Relaxed structures from a DFT study of an O vacancy near the interface of amorphous HfO2 on amorphous InGa3Zn2O8

They can include metastable forms and reference structures, such as a clean host or a free molecule. Learned potentials proposed many of the starting structures, and made any amorphous part.

A periodic cell (Ga30Hf40In10O159Zn20), relaxed in r2SCAN:
259
Lattice="11 0 0 0 11 0 0 0 25.96" pbc="T T T"
O 8.236 1.492 0.038
O 6.264 8.348 0.016
Ga 0.948 4.886 0.102
O 0.653 1.262 0.383
O 4.591 5.62 0.61
O 3.213 8.041 0.592
Ga 1.849 9.252 0.651
O 10.398 5.964 0.901
In 9.824 2.429 1.1
O 0.203 8.448 1.062
Zn 3.545 0.293 1.23
O 7.677 10.137 1.28
Zn 6.928 0.993 1.473
O 1.84 5.501 1.621
O 7.222 5.676 1.64
Zn 6.973 7.709 1.741
Zn 5.669 4.456 1.929
In 9.605 9.731 1.989
O 3.057 1.899 2.14
O 1.816 10.373 2.149
Ga 1.157 1.198 2.315
In 3.548 6.661 2.279
Ga 0.554 6.791 2.288
O 6.187 2.629 2.35
O 0.648 3.06 2.398
O 8.819 7.7 2.385
Ga 4.805 9.762 2.445
O 10.143 0.766 2.474
O 8.992 3.686 2.59
Zn 2.576 3.764 2.607
Ga 8.889 5.6 2.581
O 5.285 7.886 2.772
O 1.875 7.83 3.026
O 5.939 0.169 3.115
O 4.167 4.825 3.31
Zn 4.689 1.819 3.366
O 10.622 5.788 3.528
Zn 7.674 2.869 3.729
Ga 0.139 4.046 3.9
Ga 2.029 9.552 3.875
O 3.908 9.547 4.119
O 9.863 9.629 4.11
O 1.299 0.607 4.242
O 8.213 5.939 4.344
O 1.883 4.083 4.624
In 8.753 7.933 4.596
Ga 6.79 10.68 4.626
In 10.161 0.684 4.654
Ga 5.098 7.997 4.74
O 6.86 8.885 4.77
O 8.069 1.022 4.992
O 10.243 2.915 5.046
O 3.366 6.806 4.986
O 3.932 2.129 5.075
O 6.639 3.559 5.145
Ga 3.44 4.96 5.141
Ga 7.109 5.23 5.579
O 1.51 9.078 5.59
O 5.843 6.524 5.663
In 2.159 1.535 5.889
O 5.915 0.24 6.131
Zn 5.149 2.94 6.268
Ga 2.673 7.879 6.29
O 9.617 7.854 6.502
O 10.753 0.258 6.646
O 4.436 8.604 6.603
Zn 10.901 9.28 6.636
Ga 10.439 3.332 6.821
Ga 7.504 1.137 6.851
O 4.065 4.507 6.866
Ga 4.704 10.347 7.156
O 3.008 0.092 7.314
O 1.105 2.66 7.276
O 7.832 5.211 7.315
O 10.451 5.058 7.401
Zn 5.621 7.183 7.422
O 9.091 2.273 7.623
O 6.333 2.336 7.651
Ga 9.061 6.578 7.681
O 1.897 7.353 7.837
O 8.261 10.731 7.88
Ga 9.923 0.52 8.289
O 7.335 7.62 8.312
Zn 0.847 5.787 8.399
In 7.706 3.611 8.706
O 0.335 9.798 8.681
O 5.696 10.39 8.713
Ga 4.184 4.642 8.816
Ga 2.14 10.356 8.794
O 4.499 6.607 8.922
Ga 7.39 9.398 8.921
Zn 1.742 2.619 9.019
Zn 5.465 1.512 9.227
O 3.752 2.841 9.163
O 10.152 6.874 9.261
Ga 2.808 7.366 9.505
O 3.377 9.182 9.529
O 5.998 4.586 9.661
O 2.338 5.421 9.666
O 1.931 0.753 9.937
Ga 10.697 8.667 10.04
O 9.911 0.979 10.097
O 7.191 2.011 10.098
In 6.297 6.63 10.202
O 8.921 9.292 10.178
O 8.852 4.148 10.475
O 6.39 8.821 10.548
O 1.296 7.804 10.649
Ga 4.805 9.891 10.625
Ga 9.521 5.866 10.738
O 1.107 3.1 10.763
O 4.846 0.715 10.863
Ga 8.303 0.9 11.046
Zn 0.52 0.423 11.173
In 3.281 1.972 11.206
O 8.104 6.83 11.256
Ga 1.821 4.753 11.444
Zn 7.154 3.443 11.515
O 3.52 3.981 11.737
O 10.959 5.297 11.708
Ga 7.927 8.772 11.735
O 5.009 6.678 11.857
O 0.072 9.6 11.896
In 10.219 3.132 12.008
O 4.397 9.331 12.329
O 7.717 10.65 12.254
O 8.281 2.096 12.527
Ga 4.711 5.055 12.524
Ga 1.097 8.032 12.522
O 10.895 1.283 12.817
O 2.693 0.89 12.886
O 2.088 6.31 12.856
O 6.255 4.173 12.958
Zn 5.617 8.074 13.146
O 1.256 3.701 13.321
O 10.537 7.373 13.404
O 7.52 8.231 13.432
Zn 10.3 10.412 13.463
Zn 3.399 10.206 13.602
O 9.686 4.187 13.821
Hf 0.237 5.499 13.881
Hf 7.388 0.814 14.08
Hf 1.48 1.906 14.088
O 2.051 8.605 14.088
O 4.314 5.233 14.387
Zn 8.868 7.378 14.521
O 5.685 2.036 14.667
Hf 3.16 6.898 14.699
O 8.889 10.667 14.761
O 4.883 7.95 14.949
Hf 5.801 4.031 15.002
O 0.523 10.855 15.047
O 6.079 10.617 15.223
O 8.409 2.13 15.355
O 1.665 5.625 15.382
O 2.953 2.385 15.469
O 3.277 10.556 15.503
O 7.39 5.061 15.586
O 10.092 5.927 15.637
O 0.274 2.284 15.714
Hf 9.19 4.038 15.832
Hf 9.906 0.856 16.103
Hf 4.571 0.98 16.066
Hf 1.537 9.474 16.123
O 7.934 7.822 16.169
Hf 6.167 8.862 16.356
O 2.671 7.662 16.585
O 10.979 8.111 16.68
O 5.421 3.986 16.981
Hf 1.815 3.004 17.117
O 10.982 4.136 17.106
Hf 0.702 6.222 17.078
O 5.957 1.239 17.536
O 5.486 7.207 17.519
O 10.147 10.387 17.485
O 8.465 4.282 17.734
Hf 6.895 5.66 17.744
Hf 9.137 8.504 17.706
O 3.501 1.889 17.843
O 4.942 9.74 17.849
O 7.507 9.736 17.814
O 9.508 1.838 17.888
O 2.122 10.095 17.879
O 2.217 4.815 18.012
Hf 3.702 8.086 18.37
O 1.053 1.776 18.522
Hf 5.296 2.881 18.72
O 8.274 6.865 18.672
Hf 10.076 3.648 18.921
O 10.79 5.768 18.935
O 1.666 7.504 18.948
Hf 6.407 10.966 19.118
Hf 10.063 0.405 19.241
Hf 2.685 0.517 19.266
O 6.095 4.806 19.364
O 10.156 8.476 19.515
O 3.855 6.497 19.641
O 6.926 2.13 19.734
O 4.65 0.964 19.912
Hf 1.802 5.605 19.902
O 3.26 9.428 20.023
O 8.333 10.816 20.08
O 0.763 10.809 20.21
O 4.163 3.486 20.323
O 8.899 4.548 20.286
O 0.76 3.874 20.352
Hf 9.483 6.537 20.438
Hf 1.008 8.775 20.43
O 9.884 2.068 20.452
O 6.105 9.722 20.805
O 2.405 1.589 21.094
Hf 4.791 5.346 21.113
Hf 7.644 3.246 21.243
O 0.429 6.854 21.269
O 8.032 7.697 21.278
Hf 0.601 2.231 21.52
O 2.677 5.642 21.71
Hf 4.378 9.011 21.765
Hf 7.989 9.642 21.759
Hf 4.266 2.086 21.88
O 6.696 4.912 21.919
O 5.303 7.184 21.965
O 10.128 9.433 21.951
O 2.297 8.502 22.096
O 4.303 10.978 22.376
O 6.283 2.113 22.471
O 9.193 5.778 22.488
O 4.308 4 22.77
O 8.805 2.814 22.852
Hf 7.276 6.669 22.93
Hf 1.691 6.832 23.041
O 0.584 3.391 23.127
O 0.515 0.838 23.299
O 7.088 8.722 23.424
O 8.49 10.863 23.455
Hf 10.466 10.192 23.684
Hf 9.811 4.362 23.77
O 3.286 1.779 23.902
O 4.286 8.97 23.925
O 0.55 8.438 24.172
O 3.178 6.293 24.262
Hf 4.168 10.965 24.333
Hf 7.248 2.264 24.367
O 0.347 5.874 24.431
O 5.86 5.963 24.379
Hf 1.378 2.13 24.718
Hf 4.244 4.404 24.714
O 8.489 6.771 24.744
O 6.059 0.348 24.922
O 8.198 4.023 24.917
O 5.686 3.149 25.215
Hf 4.612 7.441 25.213
Hf 7.451 9.841 25.162
O 2.401 3.81 25.43
Hf 10.226 7.428 25.399
O 9.453 9.391 25.36
O 10.774 3.516 25.513
O 2.558 10.629 25.514
Zn 7.259 5.476 25.717

A periodic cell (Ga30Hf40In10O159Zn20, charge +2), relaxed in HSE06:
259
Lattice="11 0 0 0 11 0 0 0 25.96" pbc="T T T"
O 6.367 8.365 0.013
Ga 0.859 4.931 0.228
O 0.403 1.262 0.393
Ga 1.753 9.403 0.575
Zn 4.379 2.26 0.666
O 0.762 7.874 0.679
O 3.688 9.409 0.674
O 4.245 6.359 0.896
O 10.241 5.88 1.001
In 9.63 2.453 1.117
O 7.656 10.046 1.348
Zn 7.017 0.939 1.611
O 1.77 5.381 1.822
O 7.059 5.764 1.786
Zn 7.06 7.881 1.759
In 9.669 9.927 1.892
O 0.91 10.325 1.965
O 2.975 1.921 2.096
O 5.77 2.391 2.055
Ga 1.226 1.245 2.163
Ga 0.568 6.785 2.267
O 9.002 7.819 2.298
O 0.43 2.969 2.416
Ga 4.398 9.62 2.398
O 8.748 3.745 2.537
Ga 8.867 5.637 2.48
O 9.252 0.937 2.662
Zn 2.534 3.713 2.71
Zn 6.02 4.215 2.733
In 3.474 6.549 2.764
O 5.695 10.913 2.885
O 1.842 7.933 3.011
O 5.134 8.018 3.039
Zn 4.241 1.253 3.481
O 4.185 4.648 3.458
O 10.601 5.843 3.581
O 3.247 10.329 3.573
Ga 1.484 9.663 3.784
Ga 0.087 4.068 3.877
O 10.321 9.595 3.984
O 1.102 0.745 4.123
Zn 8.231 2.726 4.11
O 8.173 6.102 4.253
Ga 6.777 10.661 4.333
In 9.174 7.897 4.487
O 1.771 3.918 4.632
In 10.08 0.631 4.681
O 7.226 8.927 4.667
O 6.645 3.654 4.756
Ga 5.672 7.93 4.796
O 10.044 3.022 5.045
O 3.112 6.498 4.952
O 7.994 0.859 5.11
O 3.813 2.156 5.113
Ga 3.347 4.688 5.24
Ga 7.252 5.207 5.512
O 1.557 9.121 5.58
O 5.67 0.117 5.74
O 5.868 6.385 5.684
In 2.053 1.409 5.883
Zn 5.284 2.885 6.078
Ga 2.664 7.798 6.098
O 4.5 8.524 6.248
O 9.714 7.893 6.48
O 10.851 0.314 6.636
Ga 10.525 3.432 6.815
Zn 0.04 9.285 6.782
Ga 7.11 0.586 6.927
O 4.187 4.402 6.868
Ga 4.612 10.233 6.957
O 1.187 2.727 7.217
O 7.988 5.104 7.198
O 10.604 5.196 7.22
O 2.996 0.012 7.287
Zn 5.624 7.092 7.424
O 6.419 2.204 7.479
Ga 9.167 6.547 7.605
O 9.322 2.426 7.768
O 2.042 7.382 7.762
O 8.422 10.625 7.813
Ga 9.905 0.692 8.221
O 7.392 7.53 8.234
O 5.961 10.428 8.208
Zn 0.924 5.863 8.357
In 7.753 3.521 8.645
O 0.459 9.731 8.696
Ga 4.227 4.596 8.789
Ga 2.226 10.318 8.84
O 4.551 6.582 8.916
Ga 7.519 9.293 8.858
Zn 1.765 2.589 8.988
Zn 5.441 1.569 9.139
O 3.787 2.809 9.17
O 10.207 6.84 9.235
O 6.062 4.564 9.515
Ga 2.871 7.356 9.465
O 3.54 9.161 9.467
O 2.387 5.408 9.617
O 1.961 0.739 9.93
O 9.883 0.901 10.071
O 7.168 1.989 10.055
Ga 10.764 8.651 10.05
In 6.343 6.577 10.184
O 8.971 9.213 10.163
O 6.418 8.858 10.416
O 8.863 4.136 10.465
O 1.403 7.824 10.633
O 4.814 0.607 10.661
O 1.09 3.09 10.71
Ga 9.549 5.847 10.713
Ga 4.823 9.805 10.732
Ga 8.288 0.895 11.03
Zn 0.5 0.418 11.12
In 3.326 1.933 11.188
O 8.123 6.821 11.204
Ga 1.831 4.71 11.391
Zn 7.219 3.455 11.503
O 3.538 3.966 11.679
O 0.004 5.311 11.681
Ga 7.95 8.767 11.71
O 5.094 6.649 11.843
O 0.119 9.58 11.882
In 10.255 3.132 12.02
O 7.711 10.637 12.233
O 4.492 9.3 12.418
O 8.313 2.082 12.501
Ga 4.694 5.042 12.521
Ga 1.146 8.019 12.524
O 10.957 1.278 12.785
O 2.784 0.92 12.895
O 6.22 4.111 12.917
O 2.144 6.324 12.871
Zn 5.699 7.987 13.211
O 1.297 3.694 13.278
O 10.594 7.368 13.402
O 7.601 8.203 13.412
Zn 10.365 10.434 13.46
Zn 3.46 10.224 13.638
O 9.727 4.206 13.799
Hf 0.294 5.5 13.862
Hf 7.428 0.818 14.102
Hf 1.517 1.908 14.09
O 2.084 8.626 14.102
O 4.359 5.246 14.377
Zn 8.893 7.334 14.567
O 5.721 2.039 14.725
Hf 3.187 6.9 14.722
O 8.951 10.701 14.762
Hf 5.859 4.04 14.984
O 4.918 7.947 14.983
O 0.574 10.927 15.07
O 6.134 10.645 15.261
O 8.437 2.139 15.363
O 1.697 5.618 15.393
O 2.954 2.362 15.5
O 7.455 5.078 15.515
O 3.324 10.581 15.52
O 10.141 5.934 15.619
O 0.236 2.384 15.654
Hf 9.266 4.034 15.825
Hf 9.946 0.896 16.128
Hf 4.63 0.982 16.136
Hf 1.563 9.483 16.094
O 7.926 7.764 16.26
Hf 6.193 8.898 16.414
O 2.648 7.676 16.586
O 10.978 8.151 16.696
O 5.502 4.074 16.97
Hf 1.843 3.065 17.109
O 0.012 4.167 17.142
Hf 0.718 6.251 17.084
O 10.146 10.435 17.524
O 6.037 1.324 17.613
Hf 6.967 5.787 17.629
O 5.484 7.323 17.555
O 8.499 4.371 17.699
Hf 9.17 8.543 17.773
O 4.967 9.882 17.845
O 2.257 10.035 17.844
O 9.533 1.904 17.922
O 3.579 2.02 17.889
O 7.518 9.749 17.877
O 2.22 4.886 18.038
O 1.103 1.729 18.382
Hf 3.646 8.262 18.351
Hf 5.365 2.98 18.713
O 8.269 6.913 18.736
Hf 10.067 3.71 18.946
O 10.77 5.824 18.936
O 1.641 7.592 19.006
Hf 6.454 0.021 19.188
Hf 2.681 0.538 19.216
Hf 10.107 0.481 19.278
O 6.131 4.964 19.295
O 3.828 6.607 19.52
O 10.128 8.482 19.59
O 4.65 0.945 19.925
O 6.912 2.209 19.86
Hf 1.809 5.692 19.916
O 3.303 9.491 20.089
O 0.84 10.787 20.061
O 8.38 10.869 20.118
O 0.796 3.952 20.309
O 8.845 4.554 20.299
O 10.024 2.114 20.514
O 4.394 3.584 20.468
Hf 9.461 6.55 20.457
Hf 0.966 8.832 20.523
Hf 4.858 5.593 20.856
O 2.393 1.64 20.985
O 6.158 9.938 21.035
O 0.431 6.792 21.288
Hf 7.549 3.389 21.358
O 8.117 7.78 21.387
Hf 0.67 2.414 21.606
O 2.828 5.657 21.708
Hf 4.298 1.961 21.756
Hf 4.391 9.139 21.846
O 5.358 7.322 21.885
Hf 8.158 9.732 21.858
O 10.32 9.671 21.94
O 6.5 4.978 22.036
O 2.265 8.497 22.148
O 9.066 5.727 22.488
O 6.171 2.211 22.59
O 4.012 0.091 22.682
O 8.595 2.919 23.014
Hf 7.261 6.754 22.984
O 3.452 3.238 23.09
Hf 1.598 6.834 23.052
O 0.404 3.553 23.206
O 0.617 1.011 23.302
O 7.248 8.765 23.541
O 8.682 10.822 23.585
Hf 10.747 10.213 23.807
O 0.165 8.187 23.878
O 4.299 8.888 23.917
Hf 9.644 4.456 23.959
O 3.102 6.391 24.324
Hf 7.065 2.316 24.468
Hf 3.953 4.496 24.456
O 5.73 5.984 24.463
O 0.304 5.84 24.557
Hf 3.848 10.73 24.628
Hf 1.264 2.228 24.838
O 8.465 6.493 24.782
O 1.751 10.136 24.868
O 5.866 0.294 25.018
O 8.083 3.902 25.224
Hf 7.5 10.018 25.213
O 3.124 1.46 25.307
O 5.416 3.315 25.254
Hf 10.155 7.405 25.433
Hf 4.671 7.484 25.353
O 2.351 3.942 25.537
O 10.705 3.537 25.62
O 9.639 9.443 25.605
O 8.124 1.301 25.915
Zn 7.055 5.401 25.866

A periodic cell (Ga30Hf40In10O159Zn20, charge +2), relaxed in HSE06:
259
Lattice="11 0 0 0 11 0 0 0 25.96" pbc="T T T"
O 6.368 8.375 0.086
Ga 0.895 4.886 0.163
O 0.547 1.31 0.368
Ga 1.822 9.432 0.538
O 0.737 7.973 0.682
O 3.715 9.233 0.715
O 4.333 6.165 0.792
Zn 4.816 2.374 1.047
O 10.311 5.898 0.973
In 9.746 2.448 1.093
O 7.707 10.036 1.397
Zn 7.276 0.929 1.691
O 1.833 5.39 1.727
O 7.161 5.761 1.844
Zn 7.108 7.903 1.817
In 9.747 9.893 1.857
O 3.196 1.848 1.996
O 0.991 10.339 1.953
Ga 1.352 1.23 2.11
Ga 0.644 6.785 2.219
O 6.304 2.504 2.253
O 9.045 7.812 2.314
O 0.621 2.958 2.371
Ga 4.449 9.579 2.377
Ga 8.977 5.701 2.506
O 9.346 0.944 2.589
O 9.098 3.798 2.636
Zn 2.549 3.684 2.687
In 3.532 6.511 2.671
O 5.665 10.954 2.832
Zn 6.104 4.354 2.868
O 1.924 7.918 2.962
O 5.19 7.967 3.001
O 4.203 4.612 3.417
O 10.694 5.888 3.561
O 3.298 10.235 3.599
Zn 4.113 1.057 3.665
Ga 0.031 4.046 3.792
Ga 1.505 9.633 3.764
Zn 8.178 2.742 4.023
O 10.366 9.625 3.953
O 1.187 0.756 4.093
O 8.269 6.111 4.302
Ga 6.774 10.678 4.274
In 9.208 7.941 4.505
In 10.13 0.684 4.639
O 1.752 3.958 4.581
O 7.226 8.942 4.605
O 6.688 3.717 4.809
Ga 5.678 7.926 4.782
O 3.198 6.516 4.9
O 8.013 0.867 5.028
O 10.078 2.982 5.033
O 3.775 2.171 5.149
Ga 3.312 4.7 5.219
Ga 7.327 5.248 5.568
O 1.564 9.095 5.551
O 5.666 0.147 5.68
O 5.924 6.406 5.691
In 2.002 1.427 5.94
Zn 5.276 2.933 6.074
Ga 2.692 7.785 6.064
O 4.517 8.543 6.219
O 9.733 7.951 6.492
O 10.907 0.361 6.609
Ga 10.526 3.479 6.791
O 4.166 4.433 6.844
Zn 0.088 9.313 6.787
Ga 7.121 0.614 6.877
Ga 4.624 10.256 6.923
O 1.188 2.794 7.241
O 10.626 5.246 7.179
O 3.005 0.018 7.278
O 8.029 5.133 7.251
Zn 5.644 7.129 7.42
O 6.429 2.223 7.454
Ga 9.192 6.596 7.618
O 2.064 7.386 7.73
O 9.334 2.465 7.755
O 8.453 10.668 7.758
O 5.998 10.444 8.138
Ga 9.923 0.735 8.198
O 7.42 7.57 8.194
Zn 0.943 5.872 8.342
In 7.761 3.538 8.668
O 0.481 9.76 8.687
Ga 4.223 4.626 8.773
Ga 7.536 9.329 8.81
O 4.558 6.615 8.896
Ga 2.249 10.35 8.852
Zn 1.762 2.645 9.012
Zn 5.444 1.618 9.119
O 3.788 2.839 9.155
O 10.233 6.858 9.237
Ga 2.88 7.381 9.443
O 6.053 4.595 9.479
O 3.554 9.182 9.455
O 2.4 5.429 9.61
O 1.956 0.774 9.929
Ga 10.773 8.678 10.041
O 9.889 0.934 10.054
O 7.155 2.029 10.068
O 8.976 9.258 10.121
In 6.343 6.593 10.17
O 6.419 8.879 10.365
O 8.86 4.149 10.479
O 4.796 0.618 10.599
O 1.42 7.843 10.612
O 1.121 3.125 10.746
Ga 9.555 5.856 10.709
Ga 4.836 9.822 10.728
Ga 8.289 0.922 11.013
Zn 0.494 0.434 11.117
In 3.337 1.954 11.186
O 8.131 6.852 11.154
Ga 1.855 4.765 11.418
Zn 7.26 3.476 11.572
O 3.554 3.983 11.682
O 10.994 5.315 11.692
Ga 7.939 8.809 11.655
O 5.113 6.654 11.841
O 0.117 9.586 11.848
In 10.292 3.128 12.042
O 7.661 10.671 12.194
O 4.518 9.323 12.413
O 8.363 2.083 12.497
Ga 4.721 5.048 12.524
Ga 1.163 8.024 12.503
O 0.023 1.282 12.808
O 2.128 6.311 12.836
O 2.864 0.943 12.918
O 6.22 4.104 12.973
Zn 5.715 8 13.209
O 1.296 3.709 13.326
O 7.61 8.234 13.343
O 10.607 7.396 13.392
Zn 10.407 10.421 13.463
Zn 3.466 10.207 13.654
O 9.721 4.192 13.812
Hf 0.264 5.514 13.869
Hf 7.428 0.806 14.1
Hf 1.593 1.931 14.104
O 2.113 8.621 14.066
O 4.305 5.253 14.364
Zn 8.932 7.472 14.526
O 5.747 2.029 14.731
Hf 3.177 6.924 14.721
O 8.947 10.698 14.727
Hf 5.735 4.021 15.046
O 4.921 7.942 14.973
O 0.542 10.811 15.061
O 8.485 2.142 15.345
O 6.13 10.626 15.279
O 1.66 5.675 15.379
O 3.052 2.455 15.496
O 3.302 10.594 15.537
O 7.32 5.071 15.588
O 10.073 5.962 15.602
O 0.427 2.204 15.761
Hf 9.124 4.108 15.804
Hf 9.955 0.868 16.117
Hf 4.604 0.998 16.124
O 7.953 7.916 16.152
Hf 1.567 9.471 16.157
Hf 6.164 8.872 16.43
O 2.695 7.694 16.601
O 10.983 8.129 16.712
O 5.414 3.976 17.041
Hf 1.828 3.022 17.146
O 10.94 4.133 17.061
Hf 0.659 6.217 17.075
O 10.089 10.408 17.521
O 5.943 1.231 17.638
O 5.471 7.206 17.555
O 8.43 4.297 17.721
Hf 9.122 8.518 17.743
Hf 6.834 5.641 17.803
O 9.517 1.849 17.905
O 3.493 1.902 17.887
O 4.933 9.733 17.93
O 7.471 9.707 17.916
O 2.138 10.124 17.893
O 2.156 4.859 18.026
Hf 3.67 8.108 18.419
O 1.053 1.839 18.573
O 8.22 6.873 18.693
Hf 5.264 2.866 18.804
Hf 10.035 3.668 18.903
O 10.731 5.791 18.915
O 1.639 7.538 18.981
Hf 6.362 10.941 19.213
Hf 10.008 0.43 19.284
Hf 2.627 0.544 19.309
O 6.053 4.802 19.435
O 10.107 8.472 19.562
O 3.823 6.508 19.684
O 6.867 2.132 19.855
Hf 1.748 5.653 19.921
O 4.587 0.963 20.003
O 3.224 9.433 20.077
O 8.292 10.829 20.142
O 0.74 10.811 20.164
O 0.692 3.943 20.347
O 8.828 4.543 20.278
O 4.16 3.479 20.425
Hf 9.429 6.535 20.439
O 9.834 2.103 20.487
Hf 0.956 8.799 20.474
O 6.09 9.761 20.953
Hf 4.729 5.366 21.147
O 2.327 1.633 21.153
Hf 7.59 3.3 21.309
O 0.38 6.845 21.266
O 8.033 7.723 21.365
Hf 0.529 2.342 21.542
O 2.632 5.651 21.745
Hf 4.336 9.021 21.822
Hf 8.031 9.665 21.841
O 10.152 9.589 21.95
Hf 4.187 2.046 21.958
O 6.606 4.927 22.02
O 5.291 7.194 22.027
O 2.234 8.499 22.143
O 9.112 5.74 22.481
O 4.18 10.978 22.499
O 6.186 2.135 22.595
O 4.202 4.008 22.872
O 8.635 2.881 23.004
Hf 7.236 6.695 22.976
Hf 1.592 6.831 23.055
O 0.375 0.971 23.248
O 0.429 3.497 23.164
O 7.19 8.722 23.573
O 8.543 10.82 23.57
Hf 10.561 10.217 23.747
Hf 9.628 4.449 23.923
O 0.236 8.269 23.936
O 4.261 8.954 23.936
O 3.147 1.744 24.005
Hf 7.102 2.281 24.446
O 3.103 6.458 24.371
Hf 3.878 10.867 24.433
O 0.309 5.838 24.519
O 5.774 6.02 24.54
Hf 1.245 2.195 24.666
Hf 4.086 4.615 24.684
O 8.493 6.493 24.78
O 1.917 10.411 24.966
O 5.836 0.318 25.072
O 8.033 3.931 25.157
Hf 7.457 9.996 25.233
O 5.419 3.198 25.405
O 2.34 3.856 25.445
Hf 10.182 7.402 25.41
Hf 4.66 7.566 25.379
O 10.682 3.539 25.564
O 9.574 9.436 25.58
O 8.201 1.295 25.886
Zn 7.125 5.455 25.912
